Relaxed structures: I4/mcm W5Si3(100) on Pm-3m MgPd(100)

2 cells of W5Si3(100) on 10 of MgPd(100), with [001] along [013]; the film is strained by +3.5% and +0.9% in the plane and −1.3% along its normal. The learned potential PET-MAD placed the film on the substrate, for up to three pairs of terminations. DFT then relaxed up to 6 Å on each side of the interface, with the rest of the substrate held and the rest of the film rigid, and the same atoms of each slab alone.

The interface (40 Mg, 40 Pd, 36 Si and 60 W atoms), relaxed in r2SCAN+rVV10:
176
Lattice="3.1422 9.4266 0 -9.4266 3.1422 0 0 0 40.32" pbc="T T F"
Mg -0.002 0.003 7.113
Mg -6.287 3.145 7.113
Mg -3.144 3.145 7.113
Mg -0.002 3.145 7.113
Mg -6.287 6.287 7.113
Mg -3.144 6.287 7.113
Mg -0.002 6.287 7.113
Mg -6.287 9.429 7.113
Mg -3.144 9.429 7.113
Mg -0.002 9.429 7.113
Pd -4.712 1.573 8.577
Pd -1.57 1.573 8.577
Pd -7.854 4.715 8.577
Pd -4.712 4.715 8.577
Pd -1.57 4.715 8.577
Pd 1.572 4.715 8.577
Pd -4.712 7.857 8.577
Pd -1.57 7.857 8.577
Pd 1.572 7.857 8.577
Pd -4.712 10.999 8.577
Mg -9.425 3.143 10.189
Mg -6.283 3.143 10.189
Mg -3.14 3.143 10.189
Mg 0.002 3.143 10.189
Mg -6.283 6.285 10.189
Mg -3.14 6.285 10.189
Mg 0.002 6.285 10.189
Mg -6.283 9.428 10.189
Mg -3.14 9.428 10.189
Mg 0.002 9.428 10.189
Pd -4.712 1.571 11.745
Pd -1.57 1.571 11.745
Pd -7.854 4.714 11.745
Pd -4.712 4.714 11.745
Pd -1.57 4.714 11.745
Pd -7.854 7.856 11.745
Pd -4.712 7.856 11.745
Pd -1.57 7.856 11.745
Pd 1.572 7.856 11.745
Pd -4.712 10.998 11.745
Mg -9.379 3.156 13.329
Mg -3.114 6.225 13.327
Mg -6.261 6.276 13.296
Mg -6.284 9.414 13.327
Mg -0.029 9.434 13.29
Mg -6.334 3.104 13.393
Mg -3.162 3.136 13.361
Mg 0.02 3.162 13.37
Mg -0.023 6.22 13.369
Mg -3.162 9.505 13.394
Pd -1.572 1.538 14.693
Pd -4.727 4.688 14.826
Pd -4.73 7.842 14.839
Pd -1.606 7.869 14.779
Pd 1.624 7.861 14.801
Pd -7.76 4.793 14.925
Pd -7.771 7.808 14.887
Pd -4.896 10.953 15.014
Pd -4.773 1.739 15.083
Pd -1.578 4.416 15.168
Mg -0.095 9.428 16.246
Mg -3.03 6.275 16.285
Mg 0.041 6.271 16.338
Mg 0.056 0.485 16.519
Mg -6.096 6.177 16.53
Mg -3.299 9.324 16.503
Mg -6.606 2.927 16.717
Mg -6.272 9.169 16.788
Mg 0.346 3.418 16.879
Pd -2.164 2.187 17.155
Mg -4.001 3.779 17.173
Pd 1.832 8.111 17.497
Pd -1.525 7.791 17.755
Pd -1.848 10.671 18.137
Pd -7.584 4.774 18.304
Pd -4.152 5.994 18.548
Pd -6.433 7.471 18.898
W -1.392 4.785 18.995
W -0.707 1.91 19.217
W 0.767 6.483 19.215
W 0.252 9.537 19.193
Pd -3.712 8.558 19.446
Pd -4.587 11.367 19.39
Pd -5.293 3.59 19.568
Si -3.053 2.729 19.834
Si 0.877 3.883 19.814
Si 2.536 8.641 19.854
Si -1.497 7.456 20.009
W -8.28 4.483 20.931
W -3.156 5.364 20.885
W -6.739 9.211 20.919
W -1.613 10.15 20.916
Si -4.953 7.294 21.244
Si -6.531 2.595 21.438
Si -5.753 4.988 21.439
Si -4.191 9.712 21.425
W -1.809 0.989 21.605
W -1.06 3.352 21.586
W -0.251 5.696 21.583
W 0.54 8.066 21.602
W -7.446 6.822 22.189
W -5.882 11.537 22.232
W -4.024 3.06 22.255
W -2.501 7.76 22.256
Si 0.167 1.675 23.176
Si -2.236 5.081 23.18
Si 1.722 6.345 23.179
Si -0.661 9.779 23.169
W -4.674 5.909 23.641
W -5.244 8.673 23.617
W -6.809 3.974 23.664
W -3.098 10.597 23.651
W 0.079 4.298 24.144
W -0.596 7.148 24.147
W -2.157 2.423 24.153
W 1.663 9.005 24.153
Si -4.552 3.233 24.681
Si -6.938 6.648 24.653
Si -2.991 7.946 24.685
Si -5.368 11.337 24.669
W -8.749 4.623 25.565
W -2.742 5.245 25.568
W -7.178 9.337 25.565
W -1.171 9.959 25.568
Si -1.818 1.003 26.265
W -6.532 2.574 26.264
Si -1.032 3.36 26.264
W -5.749 4.932 26.266
Si -0.247 5.717 26.265
W -4.961 7.287 26.264
Si 0.539 8.074 26.264
W -4.178 9.645 26.266
W -3.524 2.887 26.96
W -7.964 6.98 26.963
W -1.953 7.6 26.96
W -6.393 11.693 26.963
Si -7.714 4.273 27.86
Si -3.779 5.59 27.858
Si -6.143 8.986 27.86
Si -2.208 10.303 27.858
W -0.674 1.934 28.369
W -1.391 4.792 28.367
W 0.897 6.648 28.369
W 0.18 9.505 28.367
W -5.476 3.535 28.933
W -6.014 6.329 28.934
W -3.905 8.248 28.933
W -4.443 11.042 28.934
Si -3.028 2.716 29.344
Si 0.96 4.005 29.347
Si -1.457 7.429 29.344
Si 2.531 8.718 29.347
W -8.226 4.45 30.316
W -3.266 5.419 30.315
W -6.655 9.163 30.316
W -1.695 10.132 30.315
W -1.82 1.004 30.914
W -1.037 3.362 30.914
W -0.249 5.717 30.914
W 0.534 8.076 30.914
Si -6.532 2.575 31.247
Si -5.747 4.93 31.245
Si -4.961 7.288 31.247
Si -4.176 9.643 31.245
W -3.965 3.032 31.628
W -7.529 6.835 31.631
W -2.394 7.745 31.628
W -5.958 11.548 31.631
Si 0.289 1.61 32.656
Si -2.357 5.107 32.656
Si 1.86 6.324 32.656
Si -0.785 9.82 32.656
W -2.029 2.395 33.263
W -0.029 4.346 33.263
W -0.458 7.109 33.263
W 1.542 9.059 33.263

The strained slab of I4/mcm W5Si3(100) alone (36 Si and 60 W atoms), relaxed in r2SCAN+rVV10:
96
Lattice="3.1422 9.4266 0 -9.4266 3.1422 0 0 0 28" pbc="T T F"
W -0.763 1.935 7.053
W -1.345 4.747 7.051
W 0.808 6.648 7.053
W 0.226 9.461 7.05
Si -3.131 2.724 7.527
Si 1.023 3.956 7.523
Si -1.56 7.437 7.527
Si 2.594 8.67 7.523
W -8.303 4.447 8.668
W -3.226 5.373 8.669
W -6.732 9.16 8.668
W -1.655 10.087 8.669
Si -6.55 2.554 9.026
Si -5.764 4.91 9.027
Si -4.979 7.267 9.026
Si -4.193 9.623 9.027
W -1.836 0.982 9.316
W -1.05 3.339 9.316
W -0.265 5.695 9.317
W 0.521 8.052 9.316
W -4.046 3.029 9.958
W -7.484 6.793 9.954
W -2.475 7.742 9.958
W -5.913 11.506 9.954
Si 0.152 1.629 10.904
Si -2.254 5.05 10.906
Si 1.723 6.342 10.904
Si -0.682 9.763 10.906
W -6.813 3.95 11.367
W -4.716 5.87 11.368
W -5.242 8.663 11.367
W -3.145 10.584 11.368
W -2.191 2.41 11.887
W 0.088 4.268 11.887
W -0.62 7.123 11.887
W 1.66 8.982 11.887
Si -4.582 3.209 12.41
Si -6.948 6.613 12.409
Si -3.011 7.922 12.41
Si -5.377 11.326 12.409
W -8.767 4.601 13.301
W -2.76 5.223 13.304
W -7.196 9.314 13.301
W -1.189 9.936 13.304
Si -1.836 0.981 14.001
W -6.55 2.551 14.001
Si -1.05 3.338 14
W -5.768 4.909 14.002
Si -0.265 5.694 14.001
W -4.979 7.265 14.001
Si 0.521 8.051 14
W -4.197 9.622 14.002
W -3.543 2.864 14.696
W -7.982 6.957 14.699
W -1.972 7.577 14.696
W -6.411 11.67 14.699
Si -7.732 4.25 15.596
Si -3.797 5.567 15.594
Si -6.161 8.963 15.596
Si -2.226 10.28 15.594
W -0.693 1.912 16.106
W -1.41 4.769 16.103
W 0.878 6.625 16.106
W 0.161 9.482 16.103
W -5.494 3.512 16.669
W -6.032 6.306 16.67
W -3.923 8.226 16.669
W -4.461 11.02 16.67
Si -3.046 2.694 17.08
Si 0.941 3.982 17.083
Si -1.475 7.407 17.08
Si 2.513 8.696 17.083
W -8.245 4.427 18.052
W -3.284 5.397 18.051
W -6.674 9.14 18.052
W -1.713 10.11 18.051
W -1.055 3.34 18.65
W 0.516 8.053 18.65
W -1.839 0.981 18.65
W -0.267 5.694 18.65
Si -6.55 2.552 18.983
Si -5.766 4.907 18.981
Si -4.979 7.266 18.983
Si -4.194 9.62 18.981
W -3.983 3.009 19.365
W -7.548 6.812 19.368
W -2.412 7.722 19.365
W -5.977 11.526 19.368
Si 0.271 1.588 20.392
Si -2.375 5.085 20.392
Si 1.842 6.301 20.392
Si -0.804 9.798 20.392
W -2.048 2.373 20.999
W -0.047 4.323 21
W -0.477 7.086 20.999
W 1.524 9.037 21

The interface (40 Mg, 40 Pd, 36 Si and 60 W atoms), relaxed in r2SCAN+rVV10:
176
Lattice="3.1422 9.4266 0 -9.4266 3.1422 0 0 0 40.32" pbc="T T F"
Pd -1.573 1.571 6.95
Pd -7.857 4.713 6.95
Pd -4.715 4.713 6.95
Pd -1.573 4.713 6.95
Pd 1.57 4.713 6.95
Pd -4.715 7.855 6.95
Pd -1.573 7.855 6.95
Pd 1.57 7.855 6.95
Pd -4.715 10.997 6.95
Pd -1.573 10.997 6.95
Mg -0.001 -0.001 8.344
Mg -6.285 3.142 8.344
Mg -3.143 3.142 8.344
Mg -0.001 3.142 8.344
Mg -6.285 6.284 8.344
Mg -3.143 6.284 8.344
Mg -0.001 6.284 8.344
Mg -6.285 9.426 8.344
Mg -3.143 9.426 8.344
Mg -0.001 9.426 8.344
Pd -4.713 1.572 9.95
Pd -1.57 1.572 9.95
Pd -7.855 4.714 9.95
Pd -4.713 4.714 9.95
Pd -1.57 4.714 9.95
Pd 1.572 4.714 9.95
Pd -4.713 7.857 9.95
Pd -1.57 7.857 9.95
Pd 1.572 7.856 9.95
Pd -4.713 10.999 9.95
Mg -0.001 0 11.482
Mg -6.286 3.142 11.482
Mg -3.144 3.142 11.482
Mg -0.001 3.142 11.482
Mg -6.286 6.285 11.482
Mg -3.144 6.285 11.482
Mg -0.001 6.285 11.482
Mg -6.286 9.427 11.482
Mg -3.144 9.427 11.482
Mg -0.001 9.427 11.482
Pd -1.556 1.594 13.026
Pd -4.73 7.832 13.025
Pd 1.585 7.837 13.005
Pd -4.729 11.018 13.005
Pd -4.695 1.607 13.058
Pd -7.857 4.746 13.061
Pd -4.756 4.676 13.059
Pd -1.527 4.75 13.061
Pd -7.857 7.821 13.062
Pd -1.59 7.82 13.059
Mg -0.007 0.025 14.526
Mg -6.278 9.401 14.523
Mg 0.021 9.374 14.535
Mg -3.164 9.482 14.532
Mg -3.048 3.195 14.571
Mg -3.235 6.229 14.57
Mg -6.355 3.107 14.67
Mg 0 3.206 14.725
Mg -6.286 6.217 14.72
Mg 0.075 6.321 14.672
Pd -4.476 1.645 16.117
Pd -1.808 7.784 16.108
Pd -4.806 8.035 16.144
Pd -1.479 1.382 16.153
Pd 1.807 7.705 16.234
Pd -4.937 11.144 16.227
Pd -4.813 4.494 16.279
Pd -1.463 4.94 16.283
Pd -8.052 4.749 16.356
Pd -7.654 7.812 16.355
Mg -0.044 9.019 17.336
Mg -3.099 9.821 17.334
Mg -2.751 3.105 17.466
Mg -3.526 6.328 17.47
Mg -6.628 3.19 17.836
Mg 0.366 6.227 17.845
Mg 0.068 3.351 18.053
Mg -6.347 6.066 18.058
Mg -5.898 9.34 18.236
Mg 2.765 9.506 18.239
W -4.396 3.869 19.375
W -1.872 5.565 19.375
W -2.659 8.354 19.448
W -0.458 10.504 19.446
Si -0.261 7.808 20.043
Si -2.857 11.049 20.043
Si -1.954 3.027 20.091
Si -4.311 6.406 20.093
W -4.56 9.081 21.044
W 1.44 9.777 21.046
W -6.144 4.43 21.062
W -0.121 5.002 21.061
Si -8.632 3.931 21.445
Si -7.059 8.642 21.445
Si -6.273 11 21.428
Si -7.845 6.287 21.462
W -3.973 2.377 21.743
W -3.132 4.716 21.739
W -2.288 7.053 21.744
W -1.559 9.429 21.749
W -0.908 2.669 22.413
W -5.356 6.764 22.413
W 0.664 7.387 22.389
W -3.785 11.471 22.387
Si -5.134 4.086 23.319
Si -1.129 5.344 23.321
Si -3.547 8.758 23.299
Si 0.427 10.1 23.301
W 1.331 4.546 23.779
W -7.593 4.885 23.778
W 2.883 9.247 23.76
W -6.004 9.611 23.759
W -2.773 3.281 24.295
W -3.49 6.151 24.295
W -1.174 7.999 24.305
W -1.947 10.859 24.304
Si -0.383 2.491 24.835
Si -5.878 6.94 24.834
Si 1.198 7.201 24.828
Si -4.317 11.658 24.827
W -5.628 4.238 25.71
W -0.634 5.197 25.713
W -4.057 8.951 25.71
W 0.937 9.91 25.713
Si -3.919 2.358 26.41
W -8.632 3.928 26.409
Si -3.133 4.715 26.408
W -7.843 6.284 26.411
Si -2.348 7.071 26.41
W -7.061 8.641 26.409
Si -1.562 9.428 26.408
W -6.272 10.997 26.411
W -1.423 2.841 27.105
W -4.843 6.594 27.108
W 0.148 7.554 27.105
W -3.271 11.307 27.108
Si -6.667 4.578 28.005
Si 0.402 4.851 28.003
Si -5.096 9.291 28.005
Si 1.973 9.564 28.003
W -4.275 3.789 28.514
W -1.987 5.645 28.512
W -2.704 8.502 28.514
W -0.415 10.358 28.512
W 0.527 2.188 29.078
W 2.098 6.902 29.078
W -6.793 7.243 29.079
W -5.222 11.956 29.079
Si -1.923 3.002 29.489
Si -4.34 6.426 29.492
Si -0.352 7.715 29.489
Si -2.769 11.139 29.492
W -6.151 4.412 30.461
W -0.11 5.022 30.46
W -4.579 9.125 30.461
W 1.461 9.735 30.46
W -3.917 2.357 31.059
W -3.128 4.714 31.059
W -2.345 7.07 31.059
W -1.557 9.427 31.059
Si -8.631 3.929 31.392
Si -7.846 6.284 31.39
Si -7.06 8.642 31.392
Si -6.275 10.997 31.39
W -0.984 2.692 31.773
W -5.277 6.738 31.776
W 0.588 7.406 31.773
W -3.706 11.452 31.776
Si -5.24 4.108 32.801
Si -1.025 5.318 32.801
Si -3.669 8.821 32.801
Si 0.546 10.031 32.801
W -2.914 3.345 33.408
W -3.344 6.106 33.409
W -1.343 8.058 33.408
W -1.773 10.819 33.409
